Relaxed structures: amorphous Si76B13Y11 oxide

A learned potential made each cell by melting and quenching, and DFT then relaxed it at 0 K.

A cell of the glass, with its volume free (B4O64Si26Y4), relaxed in r2SCAN+rVV10:
98
Lattice="10.9987 0 0 0 10.9987 0 0 0 10.9987" pbc="T T T"
O 0.502 6.374 0.086
Si 1.875 8.943 0.337
O 2.95 10.267 0.294
O 7.43 0.712 0.53
Si 8.718 10.654 0.612
O 5.745 8.385 0.676
O 3.978 3.911 0.923
O 2.775 7.853 1.021
O 8.337 9.183 1.08
O 0.644 9.393 1.313
O 9.796 0.317 1.608
Si 0.221 6.103 1.675
Si 6.972 8.515 1.681
O 6.256 3.377 1.789
O 9.626 5.862 1.869
O 0.932 4.695 2.008
Y 4.233 9.164 1.985
O 8.883 2.665 2.107
Si 4.857 4.062 2.279
O 7.392 7.057 2.296
Si 9.936 1.547 2.621
O 0.445 2.121 2.643
O 0.629 7.271 2.73
Si 7.509 3.17 2.772
O 6.391 9.498 2.837
O 5.111 5.55 2.885
Si 8.451 6.04 2.934
Si 0.627 8.901 2.894
Si 0.684 3.661 3.227
O 7.749 4.633 3.394
O 4.298 3.141 3.484
O 2.034 9.517 3.558
O 7.036 1.989 3.791
O 4.362 7.949 3.819
O 10.5 9.466 3.867
O 3.989 10.669 4.036
O 2.06 3.688 4.058
O 9.472 1.127 4.183
O 10.434 3.979 4.154
Si 5.043 6.566 4.157
B 3.221 3.034 4.298
O 8.893 6.579 4.407
B 2.723 10.423 4.377
Si 7.905 1.062 4.785
Y 5.679 9.548 4.931
O 6.431 7.206 4.995
O 7.579 10.583 5.161
O 4.17 5.767 5.257
O 3.258 2.225 5.395
O 2.05 10.996 5.516
Si 7.872 6.667 5.651
Y 10.669 10.46 5.738
O 0.412 1.694 6.04
O 8.012 2.026 6.125
Y 9.908 3.326 6.093
Si 2.019 1.594 6.224
O 0.473 7.553 6.159
O 7.325 5.332 6.395
O 8.832 7.459 6.744
O 10.287 5.217 6.779
Si 3.653 6.025 6.758
B 1.571 7.995 6.872
Si 10.318 6.763 7.049
O 2.786 7.399 6.957
O 4.966 9.566 6.98
O 2.665 4.805 7.085
O 6.019 0.962 7.283
Si 7.106 2.209 7.524
O 1.316 9.236 7.451
O 9.431 10.807 7.474
O 6.019 3.442 7.551
O 2.182 2.333 7.712
Si 6.335 5.038 7.675
O 5.004 5.966 7.668
O 8.501 3.308 8.042
Si 5.648 10.532 8.027
Si 2.376 3.838 8.34
O 10.882 6.914 8.584
O 7.084 9.894 8.573
B 1.642 9.637 8.733
Si 8.447 10.748 8.708
O 2.156 10.891 8.878
O 7.657 1.305 9.01
O 7.169 5.289 9.052
O 1.134 4.519 9.152
O 3.663 3.878 9.319
Si 8.378 4.243 9.389
O 4.73 10.876 9.357
Si 0.115 5.701 9.659
O 1.435 8.798 9.773
O 9.698 4.972 9.851
Si 3.298 0.216 10.007
O 9.272 10.558 10.085
O 5.6 2.372 10.35
Si 7.122 1.92 10.515
O 3.155 1.705 10.603
Si 4.125 3.004 10.585
O 8.002 3.256 10.623

A cell of the glass, with its volume free (B5O64Si26Y3), relaxed in r2SCAN+rVV10:
98
Lattice="11.2204 0 0 0 11.2204 0 0 0 11.2204" pbc="T T T"
Si 7.36 7.413 0.359
O 8.832 8.056 0.588
O 1.378 9.41 0.569
O 10.089 10.385 0.587
O 4.093 9.349 0.722
O 7.257 1.271 0.843
O 0.022 4.299 0.954
Y 5.027 0.327 1.186
Si 9.407 9.209 1.566
Si 2.661 9.445 1.558
O 5.521 4.658 1.701
O 4.125 2.2 1.78
O 6.618 7.063 1.755
O 9.165 2.836 1.866
Si 7.838 1.98 2.202
Si 10.651 3.458 2.247
O 2.563 8.02 2.323
O 2.826 10.872 2.314
O 8.123 9.704 2.362
Si 5.108 3.274 2.453
Si 6.417 5.711 2.593
O 10.574 8.737 2.57
O 0.531 2.362 2.659
O 6.545 2.685 2.909
O 7.881 5.173 2.989
O 5.91 10.907 2.981
O 8.324 0.872 3.268
Y 2.356 1.667 3.373
Si 7.43 10.738 3.413
O 10.34 4.476 3.492
O 4.191 3.611 3.785
Si 2.422 7.378 3.794
Si 9.097 5.345 4.04
O 2.948 5.866 4.035
O 5.558 5.89 3.952
Si 10.654 8.031 4.035
O 9.51 6.908 4.113
O 0.881 7.366 4.222
Si 4.272 5.083 4.526
O 3.354 8.344 4.669
O 7.717 10.278 4.929
O 10.413 9.137 5.173
O 2.056 1.895 5.478
O 8.59 4.957 5.54
Si 4.216 8.504 5.985
O 4.864 9.982 5.956
O 4.401 4.757 6.083
O 5.434 7.433 6.141
O 8.947 1.227 6.254
Si 8.224 10.991 6.285
B 10.274 9.267 6.534
Si 2.109 2.527 6.95
B 4.647 3.661 6.885
Si 8.837 5.737 6.949
O 8.032 7.173 6.884
O 9.175 9.893 7.021
O 6.874 0.145 7.121
O 1.294 3.953 7.084
O 10.454 5.739 7.194
O 3.203 8.316 7.23
O 3.654 2.88 7.342
O 5.925 3.353 7.276
O 0.072 8.794 7.327
Si 5.608 10.409 7.331
Si 6.503 7.527 7.364
O 10.13 3.165 7.552
Si 9.263 1.836 7.746
Si 11.152 4.391 7.839
O 6.31 9.039 7.94
O 1.656 1.545 8.193
O 4.444 11.104 8.186
O 8.242 5.032 8.283
O 6.108 6.472 8.535
B 3.005 8.517 8.546
O 7.89 2.217 8.648
B 0.463 8.929 8.616
O 9.817 0.666 8.665
Si 6.353 2.759 8.739
O 1.763 8.756 9.031
Si 7.064 5.421 9.327
B 4.615 0.519 9.447
O 0.18 4.671 9.426
O 5.435 1.685 9.463
O 4.037 8.439 9.451
O 6.33 4.053 9.737
O 10.858 9.276 9.656
Si 1.888 1.376 9.797
O 3.353 0.763 10.174
O 5.393 10.704 10.309
O 0.777 0.339 10.418
O 10.137 2.667 10.548
Si 4.946 9.147 10.548
Y 8.978 1.022 10.561
O 1.588 2.777 10.571
Si 0.176 3.624 10.687
O 7.612 6.105 10.679
O 6.337 8.409 10.835
Si 0.265 10.125 10.895

A cell of the glass, with its volume free (B4O64Si26Y4), relaxed in r2SCAN+rVV10:
98
Lattice="11.0259 0 0 0 11.0259 0 0 0 11.0259" pbc="T T T"
O 10.086 8.426 0.184
O 2.34 2.378 0.257
Si 1.824 3.859 0.43
Si 10.84 7.026 0.541
Si 6.491 5.242 0.741
O 1.029 10.071 0.723
O 1.365 7.465 0.852
O 5.65 1.474 0.968
O 7.96 4.525 0.98
Si 7.204 1.404 1.12
O 5.337 4.206 1.122
O 0.406 3.997 1.249
Y 6.641 8.845 1.223
O 2.836 4.774 1.34
O 7.729 10.931 1.617
Si 1.598 8.856 1.674
O 10.23 6.286 1.839
O 6.355 6.517 1.807
O 3.154 9.081 1.968
Si 4.092 4.275 2.188
O 7.785 2.324 2.346
Si 8.147 3.872 2.527
Si 10.869 4.906 2.466
B 3.949 9.99 2.632
O 3.437 0.237 2.848
O 3.819 2.839 2.835
O 5.216 9.616 2.908
O 0.745 8.73 3.043
O 9.625 4.078 3.089
Si 8.339 10.487 3.089
O 9.943 10.609 3.106
O 7.772 8.992 3.164
O 4.548 5.343 3.328
Si 6.069 5.912 3.427
O 7.086 4.644 3.455
O 0.944 5.254 3.573
Si 3.85 1.537 3.77
Si 10.888 9.644 4.021
O 7.729 0.298 4.345
O 5.35 1.273 4.298
O 6.317 7.001 4.51
Y 6.096 9.044 4.861
O 0.846 10.515 4.945
O 2.832 1.747 4.986
O 9.898 8.8 5.01
Si 6.666 1.192 5.201
Si 1.228 5.476 5.159
O 2.301 6.662 5.369
O 4.131 8.667 5.55
O 1.77 4.069 5.735
O 7.22 2.578 5.764
O 10.839 5.876 5.837
Si 2.005 2.542 6.152
O 0.592 1.723 6.295
Si 3.353 7.489 6.299
Si 0.589 0.12 6.424
O 6.305 0.143 6.417
O 6.215 4.93 6.434
Si 9.534 9.054 6.577
O 7.906 9.283 6.784
O 4.935 2.726 6.946
O 4.419 6.408 6.888
Si 6.408 3.408 6.959
B 5.718 6.042 7.044
O 10.225 10.481 6.98
Si 10.419 6.209 7.37
O 10.036 7.808 7.439
O 1.782 10.666 7.399
O 2.725 2.397 7.582
O 2.482 8.106 7.554
Si 7.025 10.395 7.666
B 4.062 2.233 7.902
O 6.551 6.768 7.898
O 9.258 5.324 7.969
O 0.783 5.906 8.218
O 7.093 3.306 8.376
Si 2.062 9.414 8.371
O 5.79 9.655 8.373
O 7.946 0.217 8.634
O 4.451 1.62 9.022
O 9.783 2.237 9.027
O 0.756 9.189 9.305
O 3.292 9.857 9.367
Y 8.676 4.019 9.483
B 0.786 5.511 9.508
Si 6.366 7.067 9.471
Si 8.994 1.004 9.62
Si 4.8 9.272 9.61
O 4.832 7.647 9.717
O 1.674 4.634 10.018
O 6.496 5.58 10.2
O 10.764 5.985 10.329
O 7.315 8.026 10.322
O 9.933 10.885 10.288
Si 10.941 9.694 10.596
O 8.069 1.712 10.803
Y 3.889 0.971 10.909
O 5.211 9.984 10.988

A cell of the glass, with its volume free (B4O64Si26Y4), relaxed in r2SCAN+rVV10:
98
Lattice="11.1999 0 0 0 11.1999 0 0 0 11.1999" pbc="T T T"
O 10.809 10.355 0.086
Si 2.159 3.7 0.186
B 9.834 6.768 0.2
B 6.544 9.151 0.151
O 6.583 3.424 0.27
O 7.507 10.09 0.349
O 9.175 5.611 0.526
Si 3.789 8.526 0.629
O 5.279 9.282 0.646
O 2.706 5.132 0.743
O 8.495 1.203 1.08
O 10.617 7.405 1.136
O 1.917 2.714 1.409
O 4.293 7.148 1.413
O 2.588 9.162 1.407
O 9.566 3.222 1.671
Si 7.906 10.948 1.678
Si 6.317 3.838 1.764
Si 9.179 4.748 1.906
Si 3.685 5.697 1.875
Y 0.598 9.81 1.909
O 4.002 1.152 1.98
B 9.119 1.997 2.033
O 5.132 4.943 1.983
O 6.481 0.092 2.354
O 7.578 4.803 2.373
Si 2.488 1.613 2.451
O 1.464 0.415 2.589
Y 6.515 7.041 2.559
O 9.004 10.21 2.55
Si 10.177 7.131 2.718
Si 5.366 1.144 2.842
O 6.082 2.617 2.787
O 10.227 5.492 2.908
O 8.6 7.435 2.998
O 9.191 1.538 3.304
O 2.967 5.764 3.291
O 10.966 8.268 3.506
O 2.735 2.519 3.816
O 0.177 2.598 4.079
O 5.368 6.79 4.235
O 6.742 8.918 4.215
O 4.967 0.772 4.364
Si 10.274 1.535 4.51
Y 8.984 9.222 4.486
O 10.782 11.188 4.74
Si 1.554 3.027 4.796
Si 2.693 5.681 4.888
O 1.477 4.622 5.024
Si 5.687 8.101 5.13
O 2.306 7.135 5.449
O 7.271 1.21 5.459
O 4.304 8.865 5.543
O 1.738 9.72 5.576
Si 5.677 1.324 5.689
O 3.865 5.043 5.789
O 9.636 2.066 5.893
O 5.31 2.87 5.916
Si 2.778 8.569 6.038
Si 0.258 10.284 6.016
O 1.716 2.251 6.197
O 10.355 9.162 6.194
O 6.514 7.643 6.471
Si 8.329 1.512 6.67
Si 4.784 4.139 6.737
O 5.269 0.38 6.948
O 0.53 0.135 7.244
O 5.982 5.096 7.25
O 8.694 11.168 7.165
Si 1.199 1.577 7.564
Si 6.233 6.619 7.695
O 2.81 8.519 7.675
O 7.715 2.364 7.847
O 3.988 3.572 8.027
O 0.184 2.574 8.315
Si 5.432 0.093 8.519
O 2.516 1.393 8.51
O 4.959 7.222 8.492
O 7.541 6.594 8.647
O 8.379 9.074 8.747
Si 8.447 10.66 8.673
Si 3.961 8.458 8.804
O 4.756 9.882 8.86
O 6.957 0.024 9.102
Si 3.663 2.388 9.069
O 4.952 1.415 9.343
Si 8.137 7.735 9.601
O 9.379 0.29 9.701
Si 10.964 2.835 9.874
Y 7.692 2.275 10.011
O 9.469 3.317 10.008
O 9.567 7.355 10.215
O 3.389 8.212 10.288
O 3.326 3.079 10.464
O 0.809 3.913 10.536
B 10.528 0.227 10.578
O 0.033 1.406 10.646
O 6.967 7.96 10.773

A cell of the glass, with its volume free (B5O64Si26Y3), relaxed in r2SCAN+rVV10:
98
Lattice="11.0688 0 0 0 11.0688 0 0 0 11.0688" pbc="T T T"
O 9.373 4.73 0.124
O 1.594 7.283 0.223
O 3.632 9.001 0.175
O 2.027 0.832 0.821
Si 1.659 2.443 0.982
Si 2.392 8.452 1.018
O 6.066 10.932 1.093
O 0.117 2.71 1.162
O 1.33 9.658 1.223
O 8.208 6.788 1.319
O 6.945 2.084 1.377
Y 5.491 3.835 1.435
O 9.251 0.701 1.486
Y 9.121 3.25 1.535
B 1.334 10.976 1.52
B 6.554 0.896 1.88
O 2.503 2.896 2.328
O 4.386 5.32 2.314
O 7.337 4.499 2.352
O 2.931 8.157 2.528
O 0.569 0.311 2.613
Si 8.17 5.845 2.655
Si 10.063 0.406 2.857
O 9.657 5.264 3.021
O 6.585 0.684 3.237
O 2.053 5.856 3.477
O 9.553 10.067 3.493
Si 3.598 5.447 3.668
O 0.605 8.386 3.686
O 9.766 1.754 3.758
Si 2.286 2.988 3.934
O 7.551 6.658 3.936
Si 2.222 8.641 3.898
B 5.883 11.006 4.127
O 2.639 10.168 4.174
O 0.709 3.385 4.364
Y 0.222 5.856 4.383
Si 10.415 9.074 4.442
O 3.44 3.978 4.462
O 6.331 9.781 4.535
O 4.777 0.501 4.699
O 2.397 1.578 4.664
O 4.47 6.418 4.67
Si 10.507 2.548 5.008
O 9.663 7.728 4.954
Si 3.229 0.289 5.095
O 2.482 7.906 5.311
Si 8.223 7.005 5.351
O 9.526 3.691 5.579
O 10.997 9.946 5.664
Si 3.859 7.274 5.883
Si 6.25 9.188 6.047
O 10.831 1.442 6.149
O 8.632 10.944 6.09
O 7.373 8.044 6.216
O 8.636 5.744 6.254
O 4.819 8.51 6.345
O 0.683 5.511 6.423
Si 10.197 11.062 6.529
B 9.367 4.632 6.597
O 3.062 0.122 6.679
B 7.636 0.189 6.997
O 3.513 6.308 7.104
O 6.536 10.444 7.07
O 7.852 1.305 7.743
O 9.927 4.491 7.832
Si 0.444 4.979 7.913
O 10.236 10.613 8.066
O 5.815 5.625 8.24
Si 3 0.402 8.271
O 1.308 3.66 8.36
Si 4.262 6.009 8.499
O 3.375 1.963 8.624
O 1.49 0.24 8.807
O 7.291 3.531 8.945
O 3.803 10.221 8.915
O 0.726 6.131 9.034
O 3.558 4.695 9.122
Si 7.53 1.972 9.19
Si 2.663 3.347 9.202
Si 0.293 10.336 9.203
O 4.164 7.448 9.273
O 0.711 8.789 9.321
Si 6.754 5.017 9.433
O 7.862 6.174 9.708
O 6.338 1.024 9.801
Si 4.336 8.965 9.8
O 5.89 9.356 10.015
Si 0.498 7.34 10.073
O 8.834 1.781 10.211
O 10.065 7.3 10.641
O 8.142 10.359 10.614
Si 6.543 10.682 10.629
O 10.708 10.896 10.577
O 5.879 4.746 10.729
O 2.42 3.134 10.794
Si 9.263 0.384 10.947
Si 8.883 6.231 10.984

A cell of the glass, with its volume free (B4O64Si26Y4), relaxed in r2SCAN+rVV10:
98
Lattice="11.2335 0 0 0 11.2335 0 0 0 11.2335" pbc="T T T"
O 8.284 7.99 0.315
O 3.614 7.588 0.396
Si 3.089 2.987 0.475
O 9.901 5.043 0.505
B 0.052 9.714 0.539
O 9.04 2.606 0.616
O 5.928 4.169 0.813
O 4.125 10.11 0.832
Si 7.969 1.465 0.993
O 1.325 7.503 0.972
O 4.24 2.296 1.382
B 2.661 7.44 1.354
Si 9.65 3.787 1.497
O 2.231 3.937 1.458
O 0.624 10.323 1.459
B 0.323 6.947 1.745
O 8.745 0.313 1.839
O 10.39 7.645 1.835
Si 8.765 7.831 1.854
O 6.832 2.053 1.956
Si 5.578 3.056 1.997
O 11.062 3.333 2.14
Si 4.816 10.179 2.333
O 6.329 10.735 2.269
O 0.597 5.811 2.429
Si 1.073 4.276 2.508
O 8.048 6.623 2.643
O 8.683 4.151 2.749
O 2.914 7.302 2.686
O 8.471 9.148 2.725
O 5.114 8.651 2.837
Si 7.837 10.628 2.826
O 3.743 10.955 3.221
Y 1.67 11.004 3.294
O 5.33 3.581 3.469
Si 8.623 5.491 3.649
Si 4.193 7.638 3.684
O 0.915 1.55 3.98
O 1.51 4.092 4.091
O 4.912 6.357 4.236
O 7.925 11.151 4.342
O 9.991 5.888 4.358
O 10.468 10.609 4.827
O 3.609 8.486 4.945
O 1.239 9.389 4.869
Si 1.39 2.655 5.003
O 7.607 5.25 4.969
B 11.121 9.484 5.195
Y 5.299 4.645 5.271
Si 9.036 11.22 5.516
O 2.79 2.127 5.648
Y 0.275 5.439 5.752
Si 2.294 8.442 5.848
O 10.589 8.458 5.887
O 9.281 1.407 6.135
O 1.674 7.015 6.115
O 0.458 3.221 6.205
Si 8.258 5.709 6.432
O 8.413 7.32 6.5
O 8.626 10.032 6.597
O 3.621 4.348 6.665
O 9.55 4.872 6.872
Si 9.294 8.604 6.883
Si 3.409 2.808 7.008
O 2.549 9.4 7.141
O 4.915 2.182 7.27
O 6.963 5.424 7.428
Y 10.073 2.657 7.744
O 2.461 2.308 8.263
O 6.759 0.702 8.415
O 9.937 8.543 8.353
Si 5.532 1.69 8.702
Si 2.375 9.541 8.737
O 9.335 1.021 9.011
Si 7.115 5.921 9.008
O 7.355 7.513 9.09
O 1.938 11.066 9.146
O 1.242 8.465 9.155
O 10.732 3.997 9.35
Si 7.981 0.326 9.455
O 4.321 0.95 9.506
Si 2.72 1.231 9.462
Si 10.952 8.147 9.52
O 3.724 9.198 9.541
O 6.008 2.993 9.566
O 8.413 5.197 9.613
O 7.996 9.939 9.697
O 5.765 5.556 9.801
O 10.687 6.635 9.924
Si 9.978 5.16 10.104
Si 7.399 8.585 10.312
Si 5.384 4.161 10.519
O 3.773 3.95 10.585
O 10.67 9.234 10.761
O 7.373 0.869 10.874
O 2.243 1.846 10.901
O 5.911 8.701 10.872
Si 4.339 8.901 11.005
